Relaxed structures: SnSe on PtTeSe

In the stack, the two sheets are strained by up to about 3% to share a cell.

The stack (Pt12Se28Sn16Te12), relaxed in r2SCAN+rVV10:
68
Lattice="10.0186 0 0 2.8751 15.0962 0 0 0 22.7975" pbc="T T F"
Te 5.74 0.831 6.987
Te 9.305 2.077 6.967
Te 2.874 3.337 6.977
Te 6.454 4.604 6.998
Te 10.032 5.87 7
Te 3.587 7.134 6.994
Te 7.165 8.397 6.985
Te 10.751 9.649 6.996
Te 4.308 10.903 7
Te 7.887 12.155 6.985
Te 11.479 13.403 6.98
Te 5.048 14.667 6.989
Pt 3.586 1.252 8.422
Pt 7.161 2.505 8.422
Pt 0.717 3.762 8.405
Pt 4.294 5.035 8.413
Pt 7.87 6.307 8.422
Pt 11.45 7.561 8.432
Pt 5.012 8.812 8.428
Pt 8.591 10.067 8.424
Pt 12.173 11.323 8.437
Pt 5.737 12.581 8.432
Pt 9.318 13.835 8.411
Pt 2.882 15.09 8.405
Se 7.879 0.407 9.731
Se 1.422 1.667 9.731
Se 5.004 2.941 9.738
Se 8.588 4.204 9.728
Se 2.134 5.45 9.734
Se 5.709 6.722 9.748
Se 9.287 7.991 9.749
Se 6.436 10.485 9.749
Se 7.182 14.264 9.747
Se 2.855 9.239 9.752
Se 10.013 11.745 9.751
Se 3.588 13.014 9.756
Sn 0.491 0.251 12.848
Sn 11.063 9.673 12.843
Sn 4.598 2.117 12.89
Sn 8.715 3.993 12.946
Sn 2.838 5.902 12.929
Sn 6.963 7.798 12.864
Sn 5.142 11.553 12.855
Sn 9.261 13.452 12.854
Se 7.194 1.067 13.134
Se 1.309 2.96 13.113
Se 5.432 4.808 13.09
Se 9.55 6.684 13.102
Se 3.656 8.605 13.122
Se 7.761 10.497 13.112
Se 11.853 12.362 13.104
Se 5.939 14.25 13.125
Se 0.117 0.1 15.54
Se 6.576 7.643 15.546
Se 10.691 9.524 15.533
Se 4.784 11.413 15.548
Se 8.894 13.304 15.541
Se 4.234 1.989 15.594
Se 8.35 3.876 15.648
Se 2.453 5.761 15.616
Sn 7.546 1.185 15.81
Sn 1.65 3.068 15.798
Sn 5.77 4.954 15.785
Sn 9.886 6.838 15.79
Sn 3.987 8.728 15.798
Sn 8.105 10.618 15.789
Sn 12.219 12.509 15.785
Sn 6.307 14.394 15.802
